Relaxed structures from a DFT study of Nb on Mo's site beside an adatom of H in free-standing monolayer 2H-MoTe2

They can include metastable forms and reference structures, such as a clean host or a free molecule. Learned potentials proposed many of the starting structures, and made any amorphous part.

A slab (HMo35NbTe72, charge -1, net moment 1 μB), relaxed in r2SCAN+rVV10:
109
Lattice="21.2375 0 0 -10.6187 18.3922 0 0 0 20" pbc="T T F"
Te 7.079 2.042 8.142
Te 5.31 5.111 8.146
Te 8.85 5.11 8.14
Te 0.01 8.176 8.149
Te 3.547 8.181 8.145
Te 7.081 8.179 8.145
Te 10.62 8.178 8.145
Te 14.167 8.176 8.143
Te -5.295 11.235 8.139
Te -1.757 11.236 8.14
Te 1.781 11.243 8.146
Te 12.398 11.238 8.143
Te -7.058 14.291 8.145
Te -3.526 14.296 8.137
Te -8.796 17.343 8.139
Te -5.289 17.36 8.139
Te -1.769 17.362 8.136
Te 1.75 17.36 8.14
Te 3.533 2.039 8.167
Te 10.619 2.038 8.155
Te 14.159 2.05 8.173
Te 0.004 2.076 8.16
Te -1.767 5.105 8.176
Te 1.776 5.116 8.158
Te 12.393 5.109 8.156
Te 15.936 5.114 8.159
Te -3.529 8.172 8.151
Te 8.85 11.248 8.158
Te 5.316 11.251 8.163
Te 0.011 14.302 8.155
Te 3.553 14.318 8.172
Te 7.081 14.314 8.187
Te 10.63 14.307 8.187
Te 8.846 17.341 8.205
Te 17.702 2.008 8.278
Te 5.321 17.411 8.288
Mo 5.317 3.068 9.939
Mo 8.844 3.068 9.935
Mo 3.547 6.145 9.942
Mo 7.084 6.133 9.936
Mo 10.615 6.134 9.936
Mo 14.168 6.146 9.945
Mo -5.3 9.2 9.937
Mo -1.759 9.202 9.94
Mo 1.779 9.203 9.941
Mo 5.313 9.197 9.943
Mo 8.85 9.197 9.941
Mo 12.397 9.197 9.935
Mo -7.059 12.249 9.937
Mo -3.525 12.256 9.934
Mo 0.006 12.253 9.94
Mo -5.285 15.313 9.936
Mo -1.768 15.322 9.936
Mo -7.031 18.373 9.947
Mo -3.526 18.384 9.933
Mo -0.015 18.371 9.943
Mo 14.034 0.022 9.983
Mo -1.735 3.101 9.997
Mo 1.779 3.091 9.963
Mo 12.379 3.069 9.952
Mo 15.882 3.119 9.988
Mo -3.542 6.146 9.958
Mo 0.012 6.149 9.953
Mo 10.637 12.24 9.95
Mo 3.534 12.263 9.953
Mo 7.084 12.263 9.965
Mo -8.798 15.302 9.958
Mo 1.767 15.332 9.957
Mo 5.305 15.289 9.997
Mo 8.854 15.284 10
Nb -10.559 18.388 9.995
Mo 7.165 18.346 10.112
Te 3.555 2.038 11.731
Te 7.082 2.04 11.727
Te 10.602 2.04 11.729
Te 1.787 5.132 11.747
Te 5.316 5.111 11.73
Te 8.849 5.109 11.729
Te 12.383 5.121 11.732
Te -3.532 8.193 11.739
Te 0.011 8.19 11.74
Te 3.546 8.181 11.738
Te 7.083 8.172 11.732
Te 10.624 8.175 11.728
Te 14.163 8.187 11.733
Te -5.292 11.237 11.732
Te -1.762 11.24 11.735
Te 1.769 11.236 11.742
Te 5.307 11.232 11.743
Te 8.861 11.228 11.744
Te 12.411 11.227 11.737
Te -7.038 14.28 11.741
Te -3.526 14.294 11.733
Te -0.008 14.294 11.733
Te -5.273 17.356 11.736
Te -1.78 17.36 11.736
Te 0.037 2.093 11.813
Te 14.123 2.069 11.776
Te 17.688 2.166 11.777
Te -1.757 5.154 11.763
Te 15.918 5.16 11.768
Te 3.515 14.285 11.766
Te 7.078 14.277 11.79
Te 10.672 14.263 11.751
Te -8.739 17.33 11.792
Te 5.18 17.347 11.761
Te 1.703 17.353 11.781
H 7.251 18.297 11.817
Te 9.021 17.245 11.864

A slab (HMo35NbTe72, charge -1, net moment 1 μB), relaxed in HSE06:
109
Lattice="21.0747 0 0 -10.5374 18.2512 0 0 0 20" pbc="T T F"
Te -5.261 11.146 8.149
Te -1.752 11.148 8.15
Te -3.509 14.183 8.146
Te -8.726 17.208 8.148
Te -1.773 17.225 8.144
Te 1.701 17.213 8.118
Te 3.505 2.024 8.177
Te 7.017 2.026 8.151
Te 10.529 2.015 8.165
Te 14.049 2.033 8.19
Te 0.006 2.06 8.173
Te -1.755 5.066 8.184
Te 1.76 5.078 8.17
Te 5.266 5.073 8.158
Te 8.778 5.07 8.152
Te 12.292 5.069 8.16
Te 15.809 5.085 8.154
Te -3.506 8.108 8.161
Te 0.006 8.115 8.16
Te 3.516 8.121 8.156
Te 7.021 8.118 8.156
Te 10.532 8.116 8.153
Te 14.051 8.113 8.152
Te 1.762 11.159 8.156
Te 5.27 11.172 8.177
Te 8.775 11.163 8.165
Te 12.297 11.151 8.151
Te -7.011 14.179 8.154
Te 0.001 14.188 8.168
Te 3.517 14.216 8.179
Te 7.02 14.214 8.196
Te 10.543 14.197 8.199
Te -5.256 17.225 8.151
Te 8.792 17.201 8.187
Te 17.568 1.998 8.277
Te 5.274 17.3 8.307
Mo 5.273 3.045 9.943
Mo 8.769 3.04 9.937
Mo 3.518 6.101 9.947
Mo 7.026 6.089 9.939
Mo 10.532 6.089 9.937
Mo 14.054 6.096 9.944
Mo -5.266 9.127 9.939
Mo -1.751 9.131 9.944
Mo 1.762 9.136 9.945
Mo 5.268 9.13 9.947
Mo 8.776 9.13 9.943
Mo 12.295 9.126 9.937
Mo -7.012 12.152 9.94
Mo -3.506 12.16 9.937
Mo -0.001 12.152 9.943
Mo -5.253 15.192 9.94
Mo -1.77 15.202 9.939
Mo -3.509 18.243 9.937
Mo -0.031 18.217 9.943
Mo 12.272 3.049 9.95
Mo -1.73 3.076 9.997
Mo 1.77 3.067 9.967
Mo 15.777 3.117 9.981
Mo -3.52 6.096 9.959
Mo 0.007 6.103 9.956
Mo 10.548 12.142 9.952
Mo 3.496 12.178 9.956
Mo 7.031 12.176 9.967
Mo -8.733 15.183 9.96
Mo 1.743 15.221 9.957
Mo 5.256 15.179 9.994
Mo 8.783 15.181 10.001
Nb -10.483 18.235 9.997
Mo -6.98 18.236 9.952
Mo 3.323 18.241 9.974
Mo 7.157 18.206 10.095
Te 3.527 2.024 11.73
Te 7.023 2.024 11.726
Te 10.516 2.017 11.72
Te 14.016 2.05 11.749
Te 1.77 5.094 11.743
Te 5.273 5.074 11.727
Te 8.779 5.069 11.723
Te 12.284 5.079 11.726
Te -3.51 8.127 11.733
Te 0.006 8.128 11.735
Te 3.516 8.121 11.735
Te 7.025 8.112 11.729
Te 10.536 8.112 11.723
Te 14.047 8.121 11.726
Te -5.259 11.146 11.727
Te 8.786 11.143 11.741
Te 12.309 11.138 11.732
Te -1.757 11.151 11.732
Te 1.75 11.153 11.739
Te 5.261 11.155 11.734
Te -6.99 14.167 11.739
Te -3.508 14.18 11.73
Te -0.016 14.183 11.724
Te 10.585 14.151 11.743
Te -5.239 17.221 11.733
Te -1.781 17.223 11.733
Te 5.146 17.248 11.727
Te 0.035 2.078 11.804
Te 17.548 2.145 11.765
Te -1.747 5.112 11.757
Te 15.791 5.125 11.768
Te 3.483 14.189 11.76
Te 7.016 14.179 11.782
Te -8.67 17.194 11.789
Te 1.662 17.21 11.796
H 7.265 18.141 11.815
Te 8.968 17.1 11.882

A slab (HMo35NbTe72, charge -1, net moment 1 μB), relaxed in HSE06:
109
Lattice="21.0747 0 0 -10.5374 18.2512 0 0 0 20" pbc="T T F"
Te 17.572 2.063 7.531
Te 1.737 17.224 7.548
Te 5.228 17.209 7.527
Te 0.006 2.049 7.576
Te 3.503 2.025 7.588
Te 7.018 2.025 7.569
Te 10.532 2.024 7.558
Te 14.053 2.024 7.557
Te -1.749 5.082 7.575
Te 1.76 5.078 7.58
Te 5.265 5.071 7.576
Te 8.777 5.07 7.566
Te 12.293 5.073 7.556
Te 15.809 5.086 7.553
Te -3.508 8.121 7.565
Te 0.004 8.118 7.575
Te 3.513 8.118 7.578
Te 7.022 8.114 7.577
Te 10.535 8.116 7.572
Te 14.051 8.118 7.564
Te -5.267 11.157 7.57
Te -1.753 11.155 7.57
Te 1.759 11.154 7.577
Te 5.272 11.157 7.59
Te 8.776 11.155 7.583
Te 12.292 11.16 7.575
Te -7.026 14.192 7.578
Te -3.514 14.192 7.57
Te -0.001 14.188 7.569
Te 3.515 14.186 7.581
Te 7.039 14.193 7.61
Te 10.52 14.214 7.63
Te -8.765 17.22 7.586
Te -5.266 17.231 7.574
Te -1.76 17.23 7.56
Te 8.743 17.216 7.596
Mo 17.48 0.034 9.277
Mo 8.781 3.039 9.348
Mo 12.291 3.043 9.336
Mo 15.814 3.059 9.331
Mo 10.539 6.081 9.348
Mo 14.05 6.086 9.344
Mo -0.003 18.243 9.344
Mo 3.486 18.231 9.331
Nb 21.067 0 9.423
Mo 5.271 3.043 9.361
Mo -1.753 3.065 9.366
Mo 1.765 3.067 9.375
Mo -3.517 6.099 9.35
Mo 0.004 6.099 9.364
Mo 3.516 6.096 9.365
Mo 7.026 6.083 9.358
Mo -5.265 9.128 9.352
Mo -1.755 9.131 9.358
Mo 1.756 9.132 9.366
Mo 5.268 9.125 9.368
Mo 8.778 9.124 9.364
Mo 12.298 9.125 9.354
Mo 10.536 12.145 9.371
Mo -7.017 12.163 9.363
Mo -3.508 12.166 9.357
Mo 0 12.166 9.36
Mo 3.506 12.164 9.371
Mo 7.025 12.16 9.385
Mo -8.754 15.188 9.388
Mo -5.262 15.2 9.362
Mo -1.755 15.206 9.353
Mo 1.749 15.21 9.353
Mo 5.269 15.194 9.373
Mo 8.759 15.203 9.434
Mo -6.995 18.248 9.37
Mo -3.502 18.245 9.353
Te 3.515 2.029 11.15
Te 7.031 2.024 11.139
Te 10.543 2.025 11.127
Te 14.056 2.023 11.107
Te 17.561 2.02 11.118
Te -1.764 5.087 11.145
Te 5.272 5.07 11.147
Te 8.786 5.064 11.137
Te 12.298 5.063 11.129
Te 15.805 5.068 11.13
Te -3.513 8.116 11.142
Te 7.026 8.105 11.15
Te 10.543 8.104 11.138
Te 14.054 8.107 11.135
Te -5.261 11.148 11.144
Te 12.304 11.142 11.15
Te -1.756 11.154 11.147
Te -3.504 14.192 11.145
Te -0.002 14.196 11.142
Te -5.246 17.232 11.149
Te -1.75 17.235 11.139
Te 1.75 17.239 11.137
Te 5.256 17.251 11.123
Te -0.001 2.096 11.2
Te 1.761 5.09 11.156
Te -0.003 8.12 11.151
Te 3.511 8.116 11.154
Te 5.261 11.146 11.16
Te 8.784 11.139 11.165
Te 1.75 11.155 11.155
Te -7.002 14.179 11.164
Te 3.5 14.198 11.151
Te 6.994 14.178 11.186
Te 10.555 14.165 11.158
Te -8.713 17.215 11.196
Te 8.815 17.169 11.365
H 9.953 16.461 12.473

A slab (HMo35NbTe72, charge -2), relaxed in r2SCAN+rVV10:
109
Lattice="21.2375 0 0 -10.6187 18.3922 0 0 0 20" pbc="T T F"
Te 3.53 2.039 7.632
Te 7.076 2.038 7.629
Te 10.621 2.04 7.627
Te 14.167 2.039 7.626
Te 17.713 2.04 7.63
Te 0.003 2.082 7.599
Te -1.768 5.121 7.625
Te 1.771 5.121 7.624
Te 5.305 5.108 7.626
Te 8.848 5.107 7.623
Te 12.396 5.108 7.624
Te 15.937 5.11 7.625
Te -3.534 8.181 7.625
Te 0 8.181 7.626
Te 3.535 8.179 7.621
Te 7.07 8.17 7.617
Te 10.622 8.177 7.614
Te 14.171 8.172 7.618
Te -5.301 11.243 7.625
Te -1.767 11.24 7.629
Te 1.766 11.239 7.626
Te 5.303 11.241 7.619
Te 8.83 11.229 7.585
Te 12.41 11.234 7.594
Te -7.084 14.302 7.648
Te -3.543 14.299 7.636
Te 0 14.299 7.628
Te 3.545 14.298 7.628
Te 7.092 14.301 7.645
Te 10.622 14.32 7.636
Te -8.82 17.334 7.623
Te 8.827 17.335 7.619
Te -5.299 17.36 7.623
Te -1.767 17.362 7.626
Te 1.77 17.363 7.624
Te 5.306 17.36 7.617
Mo 10.613 12.232 9.33
Nb 0.002 0.011 9.437
Mo -1.766 3.093 9.42
Mo 1.771 3.094 9.42
Mo 5.306 3.068 9.418
Mo 8.851 3.064 9.417
Mo 12.393 3.063 9.415
Mo 15.936 3.068 9.415
Mo -3.536 6.143 9.419
Mo 0.002 6.146 9.42
Mo 3.539 6.144 9.418
Mo 7.077 6.131 9.414
Mo 10.62 6.13 9.409
Mo 14.166 6.132 9.415
Mo -5.302 9.198 9.417
Mo -1.765 9.201 9.423
Mo 1.768 9.2 9.42
Mo 5.302 9.197 9.413
Mo 8.842 9.199 9.397
Mo 12.401 9.195 9.399
Mo -7.067 12.248 9.42
Mo 7.074 12.239 9.412
Mo -3.531 12.252 9.426
Mo 0.001 12.258 9.423
Mo 3.533 12.253 9.42
Mo -5.3 15.327 9.43
Mo -1.765 15.321 9.423
Mo 1.77 15.32 9.419
Mo 5.302 15.326 9.422
Mo -7.049 18.388 9.414
Mo -3.53 18.383 9.42
Mo 0.002 18.386 9.418
Mo 3.536 18.382 9.415
Mo 7.054 18.386 9.409
Mo 8.871 15.312 9.463
Mo 12.376 15.309 9.466
Te 3.531 2.04 11.205
Te 7.077 2.042 11.207
Te 10.622 2.043 11.208
Te 14.167 2.04 11.204
Te 17.712 2.038 11.202
Te -1.769 5.122 11.214
Te 1.773 5.124 11.214
Te 5.308 5.111 11.208
Te 8.852 5.113 11.206
Te 12.391 5.112 11.205
Te 15.934 5.109 11.209
Te -3.538 8.179 11.214
Te 0.002 8.18 11.217
Te 3.542 8.18 11.212
Te 7.084 8.183 11.2
Te 10.62 8.186 11.188
Te 14.156 8.182 11.205
Te -5.309 11.235 11.217
Te -1.765 11.237 11.221
Te 1.77 11.237 11.218
Te 5.313 11.235 11.21
Te 8.876 11.255 11.186
Te 12.359 11.258 11.182
Te -7.068 14.286 11.223
Te -3.535 14.299 11.218
Te 0.004 14.302 11.214
Te 3.541 14.299 11.213
Te 7.073 14.284 11.213
Te -5.301 17.371 11.221
Te -1.765 17.366 11.214
Te 1.773 17.365 11.21
Te 5.307 17.368 11.215
Te 0.002 2.096 11.25
Te -8.815 17.36 11.263
Te 8.82 17.358 11.262
Te 10.619 14.393 11.357
H 10.613 15.957 12.415

A slab (HMo35NbTe72, charge -2), relaxed in r2SCAN+rVV10:
109
Lattice="21.2375 0 0 -10.6187 18.3922 0 0 0 20" pbc="T T F"
Te 7.073 2.038 7.609
Te 10.62 2.038 7.615
Te 14.165 2.038 7.622
Te 17.712 2.036 7.632
Te -0.001 2.069 7.608
Te 3.529 2.052 7.595
Te -1.767 5.117 7.625
Te 1.767 5.118 7.62
Te 5.304 5.116 7.609
Te 8.845 5.11 7.614
Te 12.391 5.109 7.62
Te 15.935 5.109 7.623
Te -3.535 8.181 7.625
Te 0.001 8.18 7.623
Te 3.536 8.181 7.618
Te 7.075 8.178 7.62
Te 10.618 8.181 7.621
Te 14.163 8.179 7.623
Te -5.305 11.247 7.626
Te -1.764 11.238 7.624
Te 1.77 11.239 7.623
Te 5.307 11.242 7.622
Te 8.843 11.245 7.617
Te 12.392 11.25 7.621
Te -7.079 14.306 7.641
Te -3.535 14.295 7.62
Te 0.005 14.297 7.618
Te 3.542 14.299 7.624
Te 7.081 14.302 7.632
Te -8.819 17.338 7.601
Te -5.276 17.349 7.576
Te 8.833 17.349 7.624
Te -1.757 17.358 7.607
Te 1.771 17.361 7.617
Te 5.304 17.36 7.618
Te 10.626 14.325 7.65
Mo -7.026 18.384 9.331
Mo -1.771 3.089 9.422
Mo 1.77 3.086 9.412
Mo 5.299 3.072 9.392
Mo 8.848 3.064 9.401
Mo 12.388 3.062 9.409
Mo 15.931 3.066 9.414
Mo -3.538 6.142 9.417
Mo 0.002 6.147 9.418
Mo 3.541 6.143 9.41
Mo 7.074 6.13 9.408
Mo 10.616 6.131 9.408
Mo 14.161 6.132 9.413
Mo -5.304 9.201 9.417
Mo -1.764 9.201 9.42
Mo 1.77 9.201 9.417
Mo 5.303 9.199 9.414
Mo 8.843 9.2 9.411
Mo 12.391 9.2 9.412
Mo -7.07 12.254 9.422
Mo -3.526 12.255 9.419
Mo 0.004 12.259 9.418
Mo 3.536 12.256 9.418
Mo 7.07 12.254 9.42
Mo 10.61 12.252 9.404
Mo -5.287 15.333 9.41
Mo -1.759 15.319 9.409
Mo 1.768 15.319 9.414
Mo 5.301 15.321 9.421
Mo 8.835 15.31 9.444
Mo -3.526 18.374 9.391
Mo 0.002 18.384 9.407
Mo 3.533 18.381 9.412
Mo 7.05 18.38 9.414
Mo -8.851 15.335 9.459
Nb -10.596 18.382 9.456
Te 3.527 1.999 11.169
Te 7.066 2.034 11.178
Te 10.613 2.04 11.197
Te 14.16 2.039 11.2
Te 17.706 2.035 11.203
Te 0.005 2.095 11.248
Te -1.769 5.122 11.213
Te 1.778 5.114 11.206
Te 5.303 5.098 11.198
Te 8.845 5.103 11.198
Te 12.386 5.107 11.2
Te 15.931 5.108 11.206
Te -3.537 8.18 11.211
Te 0.004 8.18 11.215
Te 3.54 8.175 11.208
Te 7.077 8.172 11.202
Te 10.617 8.176 11.199
Te 14.158 8.178 11.204
Te -5.302 11.241 11.215
Te -1.762 11.24 11.216
Te 1.77 11.239 11.213
Te 5.305 11.235 11.212
Te 8.849 11.243 11.21
Te 12.382 11.246 11.207
Te -7.057 14.303 11.213
Te -3.532 14.308 11.205
Te 0.001 14.303 11.208
Te 3.535 14.301 11.211
Te 7.066 14.292 11.222
Te 10.615 14.317 11.24
Te -5.319 17.381 11.188
Te -1.773 17.366 11.199
Te 1.765 17.366 11.205
Te 5.299 17.365 11.215
Te 8.813 17.349 11.26
Te -8.883 17.3 11.381
H 11.019 16.411 12.424

A slab (HMo35NbTe72, charge -2), relaxed in r2SCAN+rVV10:
109
Lattice="21.2375 0 0 -10.6187 18.3922 0 0 0 20" pbc="T T F"
Te 3.528 2.038 7.63
Te 7.075 2.04 7.621
Te 10.62 2.04 7.614
Te 14.167 2.039 7.608
Te 0.002 2.071 7.607
Te 17.711 2.053 7.596
Te -1.766 5.119 7.619
Te 1.769 5.119 7.625
Te 5.305 5.111 7.622
Te 8.849 5.111 7.618
Te 12.394 5.111 7.614
Te 15.936 5.118 7.608
Te -3.534 8.182 7.618
Te 0.001 8.182 7.623
Te 3.537 8.183 7.623
Te 7.076 8.181 7.622
Te 10.621 8.182 7.619
Te 14.165 8.179 7.618
Te -5.305 11.243 7.62
Te -1.768 11.24 7.621
Te 1.765 11.24 7.624
Te 5.306 11.249 7.626
Te 12.396 11.247 7.616
Te 8.846 11.252 7.619
Te -7.079 14.304 7.628
Te -3.54 14.301 7.623
Te -0.003 14.298 7.618
Te 3.536 14.297 7.62
Te 7.081 14.309 7.642
Te 10.612 14.327 7.649
Te 8.82 17.341 7.599
Te -8.832 17.352 7.622
Te -5.302 17.363 7.616
Te -1.769 17.363 7.616
Te 1.759 17.36 7.608
Te 5.276 17.351 7.574
Mo 7.027 18.382 9.329
Mo -1.766 3.088 9.412
Mo 1.774 3.09 9.42
Mo 5.308 3.068 9.412
Mo 8.852 3.064 9.408
Mo 12.391 3.065 9.4
Mo 15.939 3.075 9.392
Mo -3.54 6.144 9.409
Mo -0.001 6.148 9.417
Mo 3.541 6.145 9.416
Mo 7.079 6.133 9.411
Mo 10.623 6.133 9.407
Mo 14.166 6.133 9.407
Mo -5.303 9.2 9.412
Mo -1.768 9.203 9.416
Mo 1.766 9.202 9.419
Mo 5.305 9.203 9.416
Mo 8.849 9.202 9.41
Mo 12.397 9.201 9.409
Mo -7.067 12.257 9.417
Mo -3.533 12.258 9.416
Mo -0.003 12.26 9.417
Mo 3.528 12.257 9.419
Mo 7.073 12.254 9.422
Mo 10.628 12.253 9.402
Mo -8.831 15.311 9.441
Mo -5.3 15.322 9.418
Mo -1.767 15.322 9.413
Mo 1.761 15.32 9.409
Mo 5.285 15.336 9.409
Mo -7.048 18.383 9.412
Mo -3.531 18.382 9.411
Mo -0.001 18.386 9.407
Mo 3.529 18.376 9.392
Mo 8.855 15.34 9.459
Nb 10.596 18.384 9.455
Te 3.535 2.036 11.202
Te 7.08 2.041 11.199
Te 10.626 2.042 11.196
Te 14.173 2.036 11.179
Te 17.712 1.999 11.166
Te -0.002 2.097 11.247
Te -1.776 5.116 11.207
Te 1.771 5.124 11.211
Te 5.309 5.11 11.204
Te 8.853 5.109 11.199
Te 12.395 5.105 11.196
Te 15.936 5.1 11.198
Te -3.539 8.177 11.207
Te -0.002 8.182 11.214
Te 3.539 8.181 11.211
Te 7.081 8.179 11.203
Te 10.623 8.179 11.197
Te 14.162 8.174 11.201
Te -5.304 11.238 11.21
Te -1.769 11.24 11.213
Te 1.763 11.241 11.215
Te 5.304 11.243 11.213
Te 8.858 11.248 11.207
Te 12.391 11.244 11.207
Te -7.063 14.294 11.22
Te -3.534 14.302 11.208
Te 0 14.305 11.208
Te 3.534 14.31 11.206
Te 7.059 14.305 11.21
Te 10.626 14.316 11.236
Te -5.297 17.367 11.212
Te -1.764 17.367 11.205
Te 1.775 17.368 11.198
Te 5.321 17.383 11.188
Te -8.81 17.35 11.256
Te 8.887 17.301 11.384
H 10.217 16.416 12.426

A slab (HMo35NbTe72, charge -2, net moment 2 μB), relaxed in r2SCAN+rVV10:
109
Lattice="21.2375 0 0 -10.6187 18.3922 0 0 0 20" pbc="T T F"
Te 3.532 2.072 7.54
Te -5.277 17.353 7.537
Te 7.076 2.043 7.561
Te 10.625 2.042 7.564
Te 14.168 2.042 7.574
Te 17.711 2.042 7.593
Te -0.004 2.066 7.575
Te -1.772 5.118 7.584
Te 1.764 5.12 7.581
Te 5.307 5.124 7.558
Te 8.85 5.114 7.561
Te 12.393 5.111 7.57
Te 15.934 5.11 7.582
Te -3.54 8.181 7.582
Te -0.003 8.181 7.58
Te 3.536 8.183 7.569
Te 7.078 8.182 7.569
Te 10.622 8.179 7.573
Te 14.162 8.177 7.58
Te -5.313 11.244 7.589
Te -1.773 11.241 7.581
Te 1.767 11.242 7.575
Te 5.307 11.244 7.574
Te 8.848 11.247 7.575
Te 12.393 11.244 7.584
Te -7.091 14.304 7.602
Te -3.543 14.3 7.584
Te 0 14.301 7.573
Te 3.54 14.304 7.575
Te 7.079 14.304 7.581
Te 10.631 14.323 7.62
Te -8.814 17.351 7.594
Te -1.753 17.362 7.553
Te 1.773 17.366 7.566
Te 5.306 17.366 7.576
Te 8.83 17.356 7.584
Mo 3.607 0.032 9.296
Mo 5.302 3.081 9.343
Mo 8.851 3.069 9.346
Mo -3.516 18.377 9.341
Nb 0.007 0.002 9.422
Mo -1.77 3.091 9.384
Mo 1.769 3.082 9.373
Mo 12.392 3.066 9.358
Mo 15.93 3.066 9.371
Mo -3.538 6.143 9.374
Mo -0.004 6.145 9.374
Mo 3.544 6.145 9.36
Mo 7.079 6.133 9.353
Mo 10.619 6.13 9.357
Mo 14.158 6.131 9.367
Mo -5.308 9.198 9.375
Mo -1.771 9.202 9.374
Mo 1.771 9.201 9.368
Mo 5.305 9.2 9.361
Mo 8.848 9.198 9.361
Mo 12.391 9.196 9.37
Mo 10.617 12.246 9.373
Mo -7.078 12.26 9.387
Mo -3.537 12.259 9.376
Mo -0.001 12.262 9.368
Mo 3.535 12.261 9.366
Mo 7.072 12.26 9.37
Mo -8.829 15.318 9.427
Mo -5.314 15.32 9.376
Mo -1.763 15.332 9.361
Mo 1.767 15.326 9.362
Mo 5.304 15.321 9.371
Mo 8.826 15.31 9.393
Mo 0.002 18.387 9.354
Mo 3.532 18.387 9.363
Mo 7.05 18.388 9.377
Te 3.542 2.038 11.135
Te 7.074 2.041 11.124
Te 10.615 2.044 11.141
Te 5.311 5.108 11.145
Te 8.846 5.106 11.143
Te 7.077 8.172 11.148
Te -5.298 17.386 11.136
Te 14.156 2.042 11.153
Te 17.7 2.044 11.163
Te 0.004 2.104 11.213
Te -1.772 5.128 11.171
Te 1.778 5.124 11.158
Te 12.385 5.106 11.151
Te 15.928 5.11 11.16
Te -3.539 8.18 11.167
Te 0.003 8.184 11.164
Te 3.542 8.179 11.157
Te 10.615 8.17 11.151
Te 14.157 8.171 11.161
Te -5.304 11.236 11.171
Te -1.766 11.244 11.166
Te 1.769 11.242 11.16
Te 5.304 11.237 11.157
Te 8.841 11.233 11.16
Te 12.385 11.232 11.17
Te -7.054 14.293 11.193
Te -3.531 14.311 11.159
Te 0 14.308 11.155
Te 3.532 14.303 11.158
Te 7.06 14.292 11.175
Te 10.604 14.281 11.168
Te -1.765 17.375 11.15
Te 1.763 17.37 11.152
Te 5.289 17.366 11.164
Te 8.788 17.351 11.207
Te -8.875 17.311 11.343
H 11.204 16.584 12.463

A slab (HMo35NbTe72, charge -2), relaxed in HSE06:
109
Lattice="21.0747 0 0 -10.5374 18.2512 0 0 0 20" pbc="T T F"
Te 3.499 2.045 7.577
Te 7.017 2.021 7.594
Te 10.538 2.022 7.6
Te 14.056 2.021 7.611
Te 17.574 2.02 7.624
Te -0.004 2.052 7.602
Te -1.756 5.077 7.615
Te 1.752 5.08 7.607
Te 5.263 5.08 7.593
Te 8.777 5.071 7.6
Te 12.295 5.07 7.607
Te 15.811 5.07 7.612
Te -3.511 8.119 7.613
Te -0.001 8.117 7.611
Te 3.509 8.119 7.605
Te 7.021 8.116 7.607
Te 10.536 8.119 7.611
Te 14.052 8.118 7.614
Te -5.268 11.162 7.619
Te -1.753 11.152 7.613
Te 1.757 11.153 7.61
Te 5.267 11.156 7.611
Te 8.777 11.161 7.612
Te 12.296 11.164 7.615
Te -7.032 14.2 7.644
Te -3.507 14.183 7.608
Te 0.006 14.186 7.605
Te 3.516 14.19 7.613
Te 7.027 14.193 7.623
Te -8.75 17.205 7.597
Te -5.227 17.207 7.557
Te -1.741 17.222 7.592
Te 1.758 17.228 7.603
Te 5.265 17.227 7.609
Te 8.767 17.217 7.623
Te 10.547 14.218 7.651
Mo 3.58 -0.001 9.296
Mo 8.78 3.04 9.377
Mo 12.291 3.038 9.387
Mo 15.806 3.043 9.396
Mo -1.763 3.067 9.406
Mo 1.753 3.067 9.393
Mo 5.257 3.053 9.368
Mo -3.514 6.096 9.398
Mo 0.001 6.1 9.399
Mo 3.515 6.097 9.388
Mo 7.019 6.083 9.386
Mo 10.534 6.083 9.388
Mo 14.05 6.084 9.393
Mo -5.264 9.13 9.4
Mo -1.752 9.13 9.4
Mo 1.755 9.13 9.397
Mo 5.263 9.128 9.394
Mo 8.774 9.128 9.394
Mo 12.294 9.129 9.396
Mo -3.501 12.163 9.402
Mo 0.004 12.164 9.397
Mo 3.508 12.162 9.398
Mo 7.013 12.162 9.404
Mo 10.531 12.156 9.397
Mo 14.054 12.157 9.411
Mo -5.24 15.21 9.393
Mo -1.745 15.2 9.388
Mo 1.755 15.202 9.393
Mo 5.26 15.202 9.404
Mo 8.761 15.187 9.431
Nb -10.512 18.243 9.45
Mo -3.496 18.23 9.367
Mo 0.002 18.243 9.385
Mo 3.504 18.239 9.393
Mo 6.992 18.242 9.401
Mo -8.789 15.22 9.458
Te 3.5 1.98 11.136
Te 7.009 2.017 11.145
Te 10.529 2.024 11.167
Te 14.047 2.023 11.173
Te 17.565 2.022 11.18
Te 0.004 2.089 11.226
Te -1.758 5.086 11.187
Te 1.765 5.078 11.179
Te 5.261 5.058 11.169
Te 8.775 5.062 11.168
Te 12.289 5.066 11.172
Te 15.806 5.069 11.18
Te -3.511 8.117 11.186
Te 0.003 8.117 11.188
Te 3.512 8.112 11.18
Te 7.02 8.106 11.175
Te 10.533 8.11 11.174
Te 14.049 8.112 11.179
Te 5.262 11.148 11.186
Te -5.261 11.153 11.191
Te -1.749 11.154 11.189
Te 1.756 11.152 11.186
Te 8.777 11.152 11.187
Te 12.287 11.154 11.19
Te -6.997 14.194 11.192
Te -3.501 14.199 11.182
Te 0.001 14.193 11.181
Te 3.506 14.19 11.184
Te 7.007 14.182 11.202
Te 10.529 14.193 11.213
Te -1.76 17.233 11.17
Te 1.749 17.232 11.178
Te 5.254 17.231 11.191
Te 8.738 17.217 11.237
Te -5.279 17.25 11.157
Te -8.825 17.164 11.394
H 10.963 16.34 12.443
